Relaxed surfaces of Ni2B (I4/mcm)

Miller indices refer to the conventional cell with roughly a = 5.0 Å, c = 4.2 Å. A slab's termination, or an adsorbate's site, needn't be the most stable one. Unless it was free, the lattice is the bulk crystal's, which may come from another functional.

A (001) slab with Ni4 beyond the crystal's formula (10 B and 24 Ni atoms), relaxed in r2SCAN:
34
Lattice="4.927 0 0 0 4.927 0 0 0 24.5167" pbc="T T F"
Ni 1.608 0.856 7.022
Ni 4.072 1.608 7.022
Ni 0.856 3.319 7.022
Ni 3.319 4.072 7.022
B 0 0 7.948
B 2.464 2.464 7.948
Ni 3.294 0.831 9.1
Ni 0.831 1.633 9.1
Ni 4.096 3.294 9.1
Ni 1.633 4.096 9.1
B 0 0 10.149
B 2.464 2.464 10.149
Ni 1.631 0.833 11.204
Ni 4.094 1.631 11.204
Ni 0.833 3.296 11.204
Ni 3.296 4.094 11.204
B 0 0 12.258
B 2.464 2.464 12.258
Ni 3.296 0.833 13.313
Ni 0.833 1.631 13.313
Ni 4.094 3.296 13.313
Ni 1.631 4.094 13.313
B 0 0 14.368
B 2.464 2.464 14.368
Ni 1.633 0.831 15.416
Ni 4.096 1.633 15.416
Ni 0.831 3.294 15.416
Ni 3.294 4.096 15.416
B 0 0 16.568
B 2.464 2.464 16.568
Ni 3.319 0.856 17.494
Ni 0.856 1.608 17.494
Ni 4.072 3.319 17.494
Ni 1.608 4.072 17.494

A (001) slab with Ni4 beyond the crystal's formula (18 B and 40 Ni atoms), relaxed in r2SCAN:
58
Lattice="4.927 0 0 0 9.8541 0 0 0 24.5167" pbc="T T F"
B 0 0 7.336
Ni 4.113 1.626 8.047
Ni 0.814 8.229 8.047
Ni 1.601 0.815 8.052
Ni 0.857 3.345 8.086
Ni 3.308 4.075 8.084
Ni 1.619 5.779 8.084
Ni 4.07 6.509 8.086
Ni 3.326 9.039 8.052
B 2.453 2.475 8.963
B 0 4.927 8.999
B 2.474 7.379 8.963
B 0 0 9.16
Ni 3.267 0.865 10.142
Ni 1.66 8.989 10.142
Ni 0.852 1.661 10.153
Ni 4.084 3.295 10.154
Ni 1.633 4.096 10.166
Ni 3.294 5.758 10.166
Ni 0.843 6.559 10.154
Ni 4.075 8.194 10.153
B 0 0 11.154
B 2.463 2.475 11.232
B 0 4.927 11.19
B 2.464 7.379 11.232
Ni 4.103 1.624 12.248
Ni 0.824 8.231 12.248
Ni 1.623 0.824 12.253
Ni 0.824 3.303 12.268
Ni 3.304 4.103 12.264
Ni 1.623 5.751 12.264
Ni 4.103 6.551 12.268
Ni 3.304 9.03 12.253
B 0 0 13.327
B 2.464 2.452 13.285
B 2.463 7.402 13.285
B 0 4.927 13.363
Ni 3.294 0.831 14.351
Ni 0.843 1.632 14.362
Ni 4.075 3.266 14.363
Ni 1.66 4.062 14.375
Ni 3.267 5.792 14.375
Ni 0.852 6.588 14.363
Ni 4.084 8.222 14.362
Ni 1.633 9.024 14.351
B 0 4.927 15.356
B 0 0 15.517
B 2.474 2.452 15.554
B 2.453 7.402 15.554
Ni 1.619 0.852 16.433
Ni 4.07 1.582 16.431
Ni 0.857 8.272 16.431
Ni 3.308 9.002 16.433
Ni 0.814 3.302 16.47
Ni 3.326 4.112 16.465
Ni 1.601 5.742 16.465
Ni 4.113 6.553 16.47
B 0 4.927 17.181

A (001) slab (10 B and 20 Ni atoms), relaxed in r2SCAN:
30
Lattice="4.927 0 0 0 4.927 0 0 0 24.5167" pbc="T T F"
B 0 0 7.33
Ni 3.325 0.82 8.051
Ni 0.82 1.602 8.051
Ni 4.107 3.325 8.051
Ni 1.602 4.107 8.051
B 2.464 2.464 8.949
B 0 0 9.161
Ni 1.659 0.86 10.152
Ni 4.067 1.659 10.152
Ni 0.86 3.268 10.152
Ni 3.268 4.067 10.152
B 0 0 11.147
B 2.464 2.464 11.247
Ni 3.31 0.818 12.258
Ni 0.818 1.617 12.258
Ni 4.109 3.31 12.258
Ni 1.617 4.109 12.258
B 2.464 2.464 13.27
B 0 0 13.37
Ni 1.659 0.86 14.364
Ni 4.067 1.659 14.364
Ni 0.86 3.268 14.364
Ni 3.268 4.067 14.364
B 0 0 15.356
B 2.464 2.464 15.567
Ni 3.325 0.82 16.466
Ni 0.82 1.602 16.466
Ni 4.107 3.325 16.466
Ni 1.602 4.107 16.466
B 0 0 17.187

A (001) slab (20 B and 40 Ni atoms), relaxed in r2SCAN:
60
Lattice="4.927 0 0 0 9.8541 0 0 0 24.5167" pbc="T T F"
B 4.921 0.04 7.323
B 2.461 7.351 7.323
Ni 4.074 8.234 7.945
Ni 1.609 9.009 7.939
Ni 3.319 0.825 8.062
Ni 0.826 1.615 8.062
Ni 4.09 3.33 8.092
Ni 1.627 4.056 8.09
Ni 3.289 5.772 8.057
Ni 0.856 6.563 8.054
B 2.484 2.482 8.975
B 0.02 4.904 8.972
B 4.92 0.041 9.16
B 2.457 7.353 9.157
Ni 4.127 6.533 10.141
Ni 0.831 8.238 10.124
Ni 3.296 9.011 10.127
Ni 1.657 0.858 10.154
Ni 4.077 1.661 10.172
Ni 0.851 3.286 10.166
Ni 3.313 4.097 10.165
Ni 1.619 5.725 10.158
B 4.926 0.012 11.176
B 2.461 2.47 11.232
B 0.003 4.911 11.217
B 2.467 7.385 11.166
Ni 3.295 5.761 12.243
Ni 0.831 6.563 12.246
Ni 4.092 8.23 12.245
Ni 1.627 9.022 12.24
Ni 3.3 0.832 12.276
Ni 0.835 1.624 12.272
Ni 4.096 3.291 12.27
Ni 1.632 4.093 12.273
B 4.924 4.943 13.3
B 2.466 7.384 13.284
B 0.001 9.842 13.341
B 2.46 2.469 13.351
Ni 0.85 8.193 14.344
Ni 1.631 0.843 14.389
Ni 4.096 1.616 14.393
Ni 0.8 3.321 14.376
Ni 3.308 4.129 14.358
Ni 1.614 5.758 14.351
Ni 4.076 6.568 14.351
Ni 3.27 8.997 14.363
B 2.47 2.501 15.36
B 0.007 9.813 15.357
B 4.907 4.95 15.544
B 2.443 7.372 15.542
Ni 3.3 5.798 16.427
Ni 0.837 6.525 16.425
Ni 4.071 3.291 16.463
Ni 1.638 4.083 16.46
Ni 4.101 8.239 16.455
Ni 1.608 9.029 16.455
Ni 3.318 0.845 16.578
Ni 0.853 1.62 16.571
B 2.466 2.503 17.194
B 0.006 9.814 17.194

A (001) slab with Ni6 beyond the crystal's formula (20 B and 46 Ni atoms), relaxed in r2SCAN:
66
Lattice="4.927 0 0 0 9.8541 0 0 0 24.5167" pbc="T T F"
Ni 1.601 0.87 7.025
Ni 4.03 1.589 7.036
Ni 0.756 3.286 7.081
Ni 3.274 4.108 7.084
Ni 4.089 6.584 7.092
Ni 0.883 8.291 7.06
Ni 3.326 9.005 7.056
B 0.005 0.004 7.968
B 2.429 2.484 7.952
B 4.871 4.882 8.034
B 2.537 7.432 8.033
Ni 0.912 6.494 8.881
Ni 3.299 0.827 9.122
Ni 0.833 1.623 9.114
Ni 4.074 3.26 9.131
Ni 1.623 4.089 9.105
Ni 3.294 5.75 9.116
Ni 4.17 8.2 9.126
Ni 1.657 9.024 9.13
B 4.922 4.928 10.115
B 2.473 7.391 10.118
B 2.452 2.462 10.173
B 0.005 9.853 10.169
Ni 1.636 0.83 11.213
Ni 4.095 1.635 11.214
Ni 0.816 3.305 11.208
Ni 3.281 4.113 11.213
Ni 1.597 5.79 11.155
Ni 4.092 6.561 11.208
Ni 0.84 8.217 11.214
Ni 3.299 9.015 11.204
B 2.459 2.472 12.257
B 4.924 4.938 12.258
B 2.466 7.38 12.258
B 0.005 9.846 12.26
Ni 3.296 0.828 13.302
Ni 0.828 1.634 13.304
Ni 4.092 3.303 13.313
Ni 1.623 4.1 13.303
Ni 3.299 5.757 13.309
Ni 4.11 8.205 13.303
Ni 1.647 9.013 13.309
Ni 0.867 6.528 13.361
B 0.011 0.001 14.344
B 2.458 2.465 14.348
B 4.918 4.927 14.398
B 2.468 7.39 14.401
Ni 1.631 0.84 15.402
Ni 4.091 1.636 15.395
Ni 0.806 3.293 15.387
Ni 3.221 4.118 15.39
Ni 4.096 6.568 15.4
Ni 0.84 8.228 15.411
Ni 3.317 9.057 15.385
Ni 1.551 5.824 15.636
B 2.458 2.46 16.548
B 4.853 4.886 16.484
B 2.52 7.436 16.483
B 0.034 9.834 16.564
Ni 3.301 5.733 17.424
Ni 4.117 8.21 17.433
Ni 1.707 9.032 17.436
Ni 3.361 0.874 17.481
Ni 0.862 1.594 17.491
Ni 4.064 3.313 17.461
Ni 1.58 4.027 17.457

A (001) slab with B2 beyond the crystal's formula (22 B and 40 Ni atoms), relaxed in r2SCAN:
62
Lattice="6.9679 0 0 0 6.9679 0 0 0 24.5167" pbc="T T F"
B 0 0 7.315
B 3.484 0 7.326
B 0 3.484 7.326
Ni 1.736 0.553 7.963
Ni 6.415 1.736 7.963
Ni 0.553 5.231 7.963
Ni 5.231 6.415 7.963
Ni 4.027 1.703 8.06
Ni 1.703 2.941 8.06
Ni 5.265 4.027 8.06
Ni 2.941 5.265 8.06
B 3.484 3.484 8.962
B 0 0 9.158
B 3.484 0 9.168
B 0 3.484 9.168
Ni 5.236 0.564 10.146
Ni 0.564 1.732 10.146
Ni 6.404 5.236 10.146
Ni 1.732 6.404 10.146
Ni 2.916 1.768 10.153
Ni 5.2 2.916 10.153
Ni 1.768 4.052 10.153
Ni 4.052 5.2 10.153
B 0 0 11.2
B 3.484 0 11.17
B 0 3.484 11.17
B 3.484 3.484 11.218
Ni 1.749 0.558 12.258
Ni 4.05 1.736 12.258
Ni 6.41 1.749 12.258
Ni 1.736 2.918 12.258
Ni 5.232 4.05 12.258
Ni 0.558 5.218 12.258
Ni 2.918 5.232 12.258
Ni 5.218 6.41 12.258
B 0 0 13.316
B 3.484 0 13.346
B 0 3.484 13.346
B 3.484 3.484 13.298
Ni 5.236 0.564 14.371
Ni 0.564 1.732 14.371
Ni 2.916 1.768 14.363
Ni 5.2 2.916 14.363
Ni 1.768 4.052 14.363
Ni 4.052 5.2 14.363
Ni 6.404 5.236 14.371
Ni 1.732 6.404 14.371
B 3.484 0 15.349
B 0 3.484 15.349
B 0 0 15.359
B 3.484 3.484 15.554
Ni 4.027 1.703 16.457
Ni 1.703 2.941 16.457
Ni 5.265 4.027 16.457
Ni 2.941 5.265 16.457
Ni 1.736 0.553 16.554
Ni 6.415 1.736 16.554
Ni 0.553 5.231 16.554
Ni 5.231 6.415 16.554
B 0 0 17.202
B 3.484 0 17.19
B 0 3.484 17.19
